Relaxed structures from a DFT study of B on Si's site at the perfect screw dislocation in Si (Fd-3m)

They can include metastable forms and reference structures, such as a clean host or a free molecule. Learned potentials proposed many of the starting structures, and made any amorphous part.

The defect in the dipole's cell (BSi575), relaxed in r2SCAN:
576
Lattice="20.3435 -18.8596 1.9249 19.8426 18.8596 -1.9245 0 0 15.3992" pbc="T T T"
Si 28.894 9.805 -0.958
Si 13.281 8.973 -0.692
Si 26.658 9.068 -0.736
Si 13.277 6.615 -0.626
Si 15.498 9.787 -0.556
Si 24.41 13.009 -0.576
Si 17.761 5.882 -0.46
Si 24.442 5.925 -0.532
Si 19.971 9.044 -0.494
Si 22.194 9.846 -0.536
Si 15.492 12.149 -0.528
Si 22.185 12.206 -0.486
Si 19.981 6.685 -0.45
Si 17.715 12.94 -0.448
Si 17.791 3.525 -0.318
Si 17.691 15.297 -0.317
Si 19.903 16.108 -0.295
Si 19.828 18.461 -0.054
Si 13.569 -0.453 0.05
Si 15.735 0.364 -0.026
Si 39.028 0.385 -0.005
Si 5.59 0.441 0.08
Si 28.805 0.522 0.268
Si 24.652 -3.502 0.399
Si 13.503 -2.813 0.361
Si 5.483 2.786 0.358
Si 34.517 3.46 0.377
Si 26.873 -2.695 0.542
Si 32.299 2.636 0.493
Si 11.318 -3.705 0.644
Si 7.715 3.511 0.609
Si 11.307 -6.025 0.719
Si 7.709 5.886 0.704
Si 29.146 -6.665 0.84
Si 30.026 6.637 0.826
Si 30.026 9.003 0.911
Si 9.055 -6.694 1.042
Si 9.925 9.02 0.971
Si 9.923 6.656 1.05
Si 31.358 -5.888 1.183
Si 27.765 3.674 1.234
Si 27.77 5.993 1.166
Si 12.159 9.768 1.191
Si 25.548 9.846 1.238
Si 31.348 -3.511 1.273
Si 14.407 5.848 1.345
Si 25.544 12.212 1.299
Si 6.76 -2.666 1.379
Si 12.202 2.679 1.351
Si 16.628 6.655 1.44
Si 23.327 6.706 1.404
Si 16.619 9.016 1.389
Si 23.318 9.065 1.371
Si 18.843 9.812 1.43
Si 14.375 12.923 1.394
Si 4.54 -3.486 1.499
Si 33.58 -2.793 1.531
Si 25.576 2.792 1.527
Si 14.423 3.488 1.494
Si 21.106 5.905 1.481
Si 18.831 12.169 1.473
Si 21.05 12.972 1.462
Si 10.283 -0.55 1.605
Si 18.918 2.738 1.64
Si 21.13 3.547 1.617
Si 21.02 15.327 1.604
Si 33.472 -0.449 1.794
Si 25.511 0.434 1.843
Si 23.345 -0.38 1.92
Si 2.18 0.417 1.901
Si 12.403 0.354 1.884
Si 18.992 0.386 1.907
Si 35.693 0.357 1.907
Si 16.785 -0.431 1.956
Si 6.669 -0.34 2.028
Si 19.15 -16.123 2.176
Si 21.361 -15.307 2.199
Si 21.283 -3.537 2.211
Si 16.833 -2.786 2.188
Si 21.344 -12.951 2.332
Si 19.09 -6.7 2.34
Si 14.62 -3.592 2.291
Si 23.494 -2.722 2.259
Si 35.649 2.701 2.259
Si 4.356 3.575 2.284
Si 16.877 -12.226 2.371
Si 23.563 -12.147 2.408
Si 16.874 -9.866 2.425
Si 23.565 -9.788 2.441
Si 19.096 -9.058 2.383
Si 14.631 -5.949 2.421
Si 21.308 -5.893 2.352
Si 14.656 -13.037 2.46
Si 25.793 -6.625 2.516
Si 10.153 -2.776 2.512
Si 31.159 3.471 2.542
Si 12.414 -9.102 2.619
Si 25.785 -8.98 2.579
Si 12.417 -6.751 2.629
Si 28.045 -3.492 2.588
Si 28.03 -5.859 2.705
Si 8.811 2.868 2.655
Si 31.153 5.834 2.692
Si 28.816 0.553 2.8
Si 8.705 0.562 2.931
Si 28.899 9.814 2.893
Si 7.935 -5.872 3.034
Si 11.057 5.852 3.043
Si 32.505 -6.74 3.106
Si 28.912 2.859 3.079
Si 26.665 9.067 3.141
Si 7.944 -3.502 3.154
Si 30.252 -2.766 3.23
Si 11.059 3.485 3.184
Si 13.281 6.638 3.23
Si 26.669 6.709 3.153
Si 13.275 9.002 3.165
Si 24.444 5.93 3.326
Si 15.498 9.794 3.302
Si 22.191 9.839 3.31
Si 15.487 12.156 3.339
Si 24.407 12.998 3.262
Si 17.756 5.874 3.386
Si 19.977 6.679 3.396
Si 19.968 9.037 3.352
Si 22.184 12.198 3.36
Si 17.71 12.947 3.407
Si 34.703 -3.581 3.453
Si 3.388 -2.716 3.481
Si 15.564 2.7 3.475
Si 17.781 3.515 3.526
Si 24.463 3.575 3.452
Si 17.682 15.304 3.545
Si 36.917 -2.782 3.551
Si 22.251 2.769 3.563
Si 19.895 16.111 3.564
Si 26.781 -0.339 3.715
Si 3.227 -0.376 3.82
Si 36.863 -0.429 3.787
Si 15.608 0.356 3.832
Si 22.299 0.418 3.834
Si 39.07 0.384 3.835
Si 19.812 18.461 3.838
Si 13.381 -0.46 3.931
Si 20.108 -0.4 3.861
Si 32.503 0.348 3.868
Si 5.396 0.436 3.899
Si 22.489 -16.093 4.099
Si 18.023 -15.348 4.135
Si 17.955 -3.568 4.128
Si 20.167 -2.753 4.108
Si 24.643 -3.483 4.245
Si 13.49 -2.806 4.21
Si 30.382 -0.546 4.151
Si 5.469 2.795 4.21
Si 34.517 3.481 4.248
Si 18.005 -12.99 4.276
Si 24.685 -12.93 4.336
Si 20.224 -12.181 4.267
Si 20.221 -9.822 4.31
Si 15.756 -6.729 4.334
Si 22.441 -6.655 4.301
Si 17.974 -5.925 4.26
Si 13.539 -12.251 4.431
Si 15.757 -9.088 4.366
Si 22.443 -9.015 4.352
Si 24.663 -5.847 4.398
Si 26.862 -2.664 4.367
Si 32.296 2.673 4.384
Si 26.908 -12.147 4.508
Si 13.539 -9.896 4.501
Si 26.91 -9.792 4.52
Si 11.258 -3.532 4.458
Si 7.654 3.686 4.495
Si 11.267 -5.908 4.554
Si 7.668 6.006 4.57
Si 29.148 -6.681 4.695
Si 30.024 6.643 4.685
Si 29.139 -9.039 4.767
Si 9.929 9.03 4.824
Si 30.022 9.006 4.763
Si 9.052 -6.68 4.898
Si 9.92 6.671 4.896
Si 31.4 -6.016 5.021
Si 27.808 5.878 5.033
Si 31.412 -3.697 5.099
Si 27.82 3.503 5.128
Si 12.159 9.781 5.068
Si 25.534 9.869 5.085
Si 6.77 -2.699 5.198
Si 12.212 2.649 5.228
Si 14.407 5.834 5.193
Si 16.623 9.005 5.236
Si 23.314 9.066 5.221
Si 25.53 12.223 5.151
Si 4.547 -3.503 5.336
Si 14.432 3.47 5.347
Si 21.099 5.909 5.33
Si 16.63 6.644 5.289
Si 23.319 6.708 5.255
Si 18.847 9.808 5.278
Si 18.838 12.168 5.32
Si 14.372 12.943 5.266
Si 21.06 12.974 5.309
Si 33.595 -2.805 5.391
Si 25.587 2.786 5.381
Si 21.034 15.331 5.449
Si 8.685 0.531 5.453
Si 18.91 2.74 5.485
Si 21.123 3.552 5.464
Si 33.647 -0.45 5.735
Si 6.566 -0.374 5.731
Si 18.975 0.386 5.735
Si 25.703 0.443 5.664
Si 16.784 -0.433 5.761
Si 23.476 -0.37 5.763
Si 2.181 0.415 5.808
Si 35.815 0.356 5.775
Si 12.299 0.322 5.878
Si 19.159 -16.124 6.024
Si 21.371 -15.314 6.046
Si 16.827 -2.785 6.029
Si 14.615 -3.595 6.136
Si 21.296 -3.526 6.067
Si 23.513 -2.713 6.119
Si 35.669 2.698 6.11
Si 4.354 3.575 6.14
Si 21.352 -12.957 6.181
Si 16.882 -12.216 6.226
Si 19.1 -9.05 6.236
Si 19.096 -6.692 6.194
Si 21.316 -5.884 6.205
Si 14.661 -13.021 6.324
Si 23.57 -12.153 6.258
Si 16.879 -9.857 6.278
Si 23.566 -9.796 6.291
Si 14.632 -5.952 6.263
Si 12.409 -9.096 6.445
Si 25.792 -9.011 6.424
Si 12.409 -6.738 6.433
Si 25.79 -6.648 6.36
Si 28.015 -3.495 6.412
Si 8.819 2.755 6.362
Si 31.131 3.47 6.428
Si 28.013 -5.862 6.549
Si 10.163 -2.887 6.504
Si 31.139 5.838 6.553
Si 30.375 -0.575 6.678
Si 28.896 9.802 6.747
Si 10.263 -0.58 6.78
Si 7.92 -5.872 6.892
Si 30.262 -2.882 6.944
Si 11.04 5.847 6.886
Si 32.503 -6.723 7.007
Si 7.915 -3.504 7.032
Si 11.027 3.478 7.005
Si 26.659 6.722 6.958
Si 13.282 8.968 7.009
Si 26.658 9.07 6.965
Si 28.923 2.751 7.076
Si 13.277 6.612 7.074
Si 15.501 9.778 7.146
Si 24.411 13.008 7.123
Si 17.762 5.88 7.239
Si 24.443 5.925 7.169
Si 19.982 6.684 7.249
Si 19.972 9.043 7.205
Si 22.195 9.845 7.162
Si 15.498 12.137 7.18
Si 22.187 12.205 7.213
Si 34.685 -3.552 7.342
Si 3.41 -2.719 7.322
Si 15.581 2.707 7.334
Si 24.458 3.569 7.301
Si 17.717 12.939 7.253
Si 36.905 -2.776 7.416
Si 22.245 2.768 7.405
Si 17.792 3.524 7.381
Si 17.692 15.295 7.389
Si 19.905 16.107 7.407
Si 22.304 0.415 7.643
Si 13.569 -0.453 7.749
Si 3.365 -0.375 7.678
Si 20.093 -0.399 7.69
Si 26.683 -0.365 7.714
Si 36.831 -0.429 7.709
Si 32.4 0.296 7.653
Si 15.734 0.364 7.673
Si 39.031 0.384 7.719
Si 19.842 18.46 7.656
Si 5.591 0.441 7.779
Si 22.484 -16.09 7.961
Si 18.035 -15.342 7.983
Si 17.947 -3.563 7.975
Si 20.159 -2.751 7.954
Si 28.802 0.534 8.004
Si 18.012 -12.987 8.125
Si 20.23 -12.179 8.114
Si 17.967 -5.921 8.109
Si 24.656 -3.497 8.101
Si 13.503 -2.814 8.061
Si 5.483 2.786 8.057
Si 34.521 3.459 8.094
Si 24.688 -12.928 8.196
Si 20.225 -9.822 8.158
Si 15.752 -9.085 8.217
Si 22.445 -9.016 8.201
Si 15.748 -6.726 8.186
Si 22.443 -6.658 8.152
Si 24.666 -5.856 8.246
Si 26.878 -2.687 8.249
Si 32.301 2.636 8.213
Si 13.527 -12.239 8.288
Si 11.318 -3.705 8.344
Si 7.715 3.511 8.308
Si 26.903 -12.126 8.406
Si 13.525 -9.873 8.35
Si 26.909 -9.774 8.398
Si 11.307 -6.026 8.419
Si 7.708 5.886 8.403
Si 29.149 -6.662 8.541
Si 29.144 -9.027 8.62
Si 30.028 6.643 8.555
Si 30.027 9.008 8.625
Si 9.056 -6.696 8.744
Si 9.923 6.655 8.75
Si 9.925 9.02 8.67
Si 31.364 -5.895 8.885
Si 27.761 3.682 8.943
Si 27.768 5.999 8.87
Si 12.16 9.764 8.891
Si 25.548 9.847 8.938
Si 31.363 -3.523 8.989
Si 12.202 2.679 9.05
Si 14.408 5.847 9.046
Si 25.544 12.212 8.999
Si 6.761 -2.667 9.077
Si 16.63 6.649 9.139
Si 23.326 6.707 9.104
Si 16.622 9.008 9.088
Si 23.318 9.065 9.071
Si 18.844 9.809 9.129
Si 14.377 12.922 9.091
Si 4.541 -3.487 9.198
Si 25.577 2.793 9.232
Si 14.423 3.487 9.193
Si 21.106 5.905 9.181
Si 18.834 12.166 9.173
Si 21.053 12.97 9.161
Si 33.562 -2.716 9.273
Si 10.283 -0.551 9.303
Si 18.918 2.738 9.34
Si 21.13 3.548 9.317
Si 21.024 15.325 9.303
Si 23.361 -0.376 9.628
Si 35.628 0.348 9.637
Si 2.19 0.417 9.604
Si 12.402 0.353 9.583
Si 18.992 0.386 9.607
Si 25.534 0.436 9.56
Si 16.784 -0.43 9.656
Si 6.672 -0.341 9.726
Si 33.35 -0.368 9.762
Si 19.153 -16.122 9.881
Si 21.364 -15.306 9.9
Si 21.286 -3.535 9.912
Si 16.833 -2.785 9.889
Si 21.347 -12.949 10.034
Si 19.092 -6.699 10.041
Si 14.62 -3.591 9.992
Si 23.498 -2.72 9.961
Si 35.656 2.692 9.971
Si 4.358 3.576 9.983
Si 16.879 -12.225 10.073
Si 23.565 -12.143 10.109
Si 16.876 -9.865 10.126
Si 23.57 -9.783 10.142
Si 19.097 -9.057 10.083
Si 14.632 -5.948 10.122
Si 21.31 -5.891 10.052
Si 14.658 -13.036 10.165
Si 25.803 -6.613 10.216
Si 10.153 -2.776 10.211
Si 12.416 -9.099 10.324
Si 25.79 -8.972 10.279
Si 12.417 -6.749 10.331
Si 28.075 -3.461 10.293
Si 31.182 3.431 10.276
Si 28.042 -5.836 10.404
Si 8.811 2.868 10.355
Si 31.166 5.804 10.407
Si 28.882 0.547 10.525
Si 8.706 0.562 10.63
Si 28.897 9.818 10.6
Si 7.935 -5.872 10.735
Si 11.057 5.852 10.743
Si 32.508 -6.745 10.808
Si 28.917 2.858 10.777
Si 26.664 9.069 10.843
Si 7.944 -3.502 10.853
Si 30.288 -2.703 10.921
Si 11.059 3.484 10.883
Si 13.281 6.638 10.931
Si 26.667 6.711 10.856
Si 13.275 9.001 10.866
Si 24.442 5.931 11.027
Si 15.5 9.788 10.998
Si 22.191 9.839 11.01
Si 15.491 12.147 11.029
Si 24.407 12.999 10.962
Si 34.697 -3.582 11.15
Si 17.755 5.873 11.087
Si 19.976 6.679 11.096
Si 19.969 9.037 11.053
Si 22.184 12.197 11.06
Si 17.711 12.946 11.104
Si 3.391 -2.717 11.18
Si 15.564 2.7 11.175
Si 17.78 3.515 11.227
Si 24.462 3.576 11.155
Si 17.684 15.304 11.237
Si 36.911 -2.777 11.25
Si 22.25 2.769 11.264
Si 19.897 16.11 11.26
Si 26.826 -0.337 11.426
Si 3.235 -0.376 11.52
Si 36.861 -0.421 11.485
Si 15.606 0.356 11.531
Si 22.3 0.418 11.535
Si 39.07 0.384 11.532
Si 19.822 18.461 11.528
Si 13.38 -0.459 11.631
Si 20.108 -0.4 11.561
B 32.492 0.341 11.576
Si 5.402 0.436 11.598
Si 22.492 -16.092 11.8
Si 18.025 -15.35 11.835
Si 17.954 -3.569 11.828
Si 20.166 -2.753 11.808
Si 30.624 -0.443 11.777
Si 24.649 -3.482 11.945
Si 13.489 -2.805 11.91
Si 5.47 2.796 11.909
Si 34.478 3.431 11.938
Si 18.004 -12.994 11.978
Si 24.687 -12.929 12.035
Si 20.224 -12.181 11.968
Si 20.222 -9.822 12.01
Si 15.756 -6.731 12.035
Si 22.443 -6.654 12.001
Si 17.974 -5.926 11.96
Si 32.329 2.4 12.007
Si 13.539 -12.255 12.136
Si 15.756 -9.09 12.067
Si 22.444 -9.014 12.052
Si 24.666 -5.844 12.097
Si 26.87 -2.662 12.07
Si 26.909 -12.145 12.207
Si 13.54 -9.9 12.203
Si 26.912 -9.789 12.219
Si 11.257 -3.53 12.158
Si 7.655 3.687 12.194
Si 11.266 -5.906 12.255
Si 7.668 6.007 12.269
Si 29.15 -6.676 12.391
Si 30.028 6.634 12.384
Si 29.14 -9.036 12.465
Si 9.929 9.032 12.521
Si 30.023 9 12.464
Si 9.051 -6.676 12.601
Si 9.92 6.672 12.595
Si 31.398 -6.006 12.713
Si 27.809 5.875 12.731
Si 31.416 -3.685 12.778
Si 27.824 3.5 12.825
Si 12.157 9.787 12.767
Si 25.532 9.87 12.786
Si 6.77 -2.698 12.898
Si 12.212 2.649 12.928
Si 14.407 5.835 12.893
Si 16.623 9.006 12.936
Si 23.312 9.067 12.922
Si 25.529 12.224 12.852
Si 14.371 12.943 12.942
Si 4.548 -3.503 13.036
Si 14.432 3.471 13.047
Si 21.098 5.909 13.031
Si 16.629 6.645 12.99
Si 23.317 6.709 12.956
Si 18.846 9.809 12.978
Si 18.838 12.168 13.018
Si 21.059 12.974 13.009
Si 33.582 -2.752 13.058
Si 25.589 2.784 13.08
Si 21.033 15.332 13.147
Si 33.538 -0.36 13.183
Si 8.687 0.532 13.153
Si 18.908 2.74 13.185
Si 21.121 3.553 13.163
Si 6.567 -0.373 13.432
Si 18.972 0.386 13.433
Si 25.709 0.44 13.359
Si 35.75 0.35 13.437
Si 16.781 -0.433 13.459
Si 23.479 -0.371 13.46
Si 2.187 0.415 13.504
Si 12.299 0.323 13.578
Si 19.162 -16.125 13.724
Si 21.373 -15.314 13.746
Si 16.825 -2.786 13.728
Si 14.615 -3.596 13.836
Si 21.295 -3.529 13.765
Si 23.512 -2.715 13.816
Si 35.668 2.692 13.794
Si 4.354 3.575 13.84
Si 21.352 -12.957 13.881
Si 16.865 -12.237 13.925
Si 19.093 -9.059 13.935
Si 19.093 -6.699 13.894
Si 21.314 -5.887 13.903
Si 14.642 -13.061 14.022
Si 23.571 -12.152 13.958
Si 16.871 -9.873 13.977
Si 23.567 -9.795 13.99
Si 14.631 -5.953 13.962
Si 12.408 -9.098 14.144
Si 25.793 -9.01 14.123
Si 12.408 -6.739 14.132
Si 25.791 -6.648 14.059
Si 28.021 -3.494 14.109
Si 8.819 2.756 14.061
Si 31.154 3.394 14.053
Si 28.016 -5.86 14.247
Si 10.162 -2.885 14.204
Si 31.142 5.782 14.229
Si 30.387 -0.556 14.311
Si 10.264 -0.578 14.481
Si 7.918 -5.867 14.593
Si 30.266 -2.861 14.618
Si 11.04 5.849 14.585
Si 32.498 -6.715 14.7
Si 7.914 -3.501 14.732
Si 11.027 3.48 14.705
Si 26.659 6.719 14.655
Si 28.938 2.744 14.767
Si 34.689 -3.554 14.986
Si 3.409 -2.719 15.022
Si 15.581 2.707 15.034
Si 24.457 3.569 14.998
Si 36.907 -2.777 15.106
Si 22.243 2.768 15.103
Si 32.417 0.325 15.219
Si 22.297 0.414 15.335
Si 3.364 -0.375 15.378
Si 20.088 -0.401 15.386
Si 26.679 -0.371 15.409
Si 36.828 -0.427 15.354
Si 22.486 -16.09 15.661
Si 18.031 -15.344 15.679
Si 17.945 -3.566 15.674
Si 20.157 -2.753 15.652
Si 18.009 -12.99 15.823
Si 20.227 -12.181 15.812
Si 17.965 -5.924 15.808
Si 24.688 -12.928 15.895
Si 20.223 -9.825 15.857
Si 15.747 -9.093 15.915
Si 22.443 -9.019 15.899
Si 15.745 -6.732 15.884
Si 22.44 -6.661 15.85
Si 24.663 -5.86 15.944
Si 13.517 -12.254 15.98
Si 13.521 -9.885 16.047
Si 26.903 -12.126 16.105
Si 26.909 -9.775 16.097
Si 29.144 -9.029 16.318
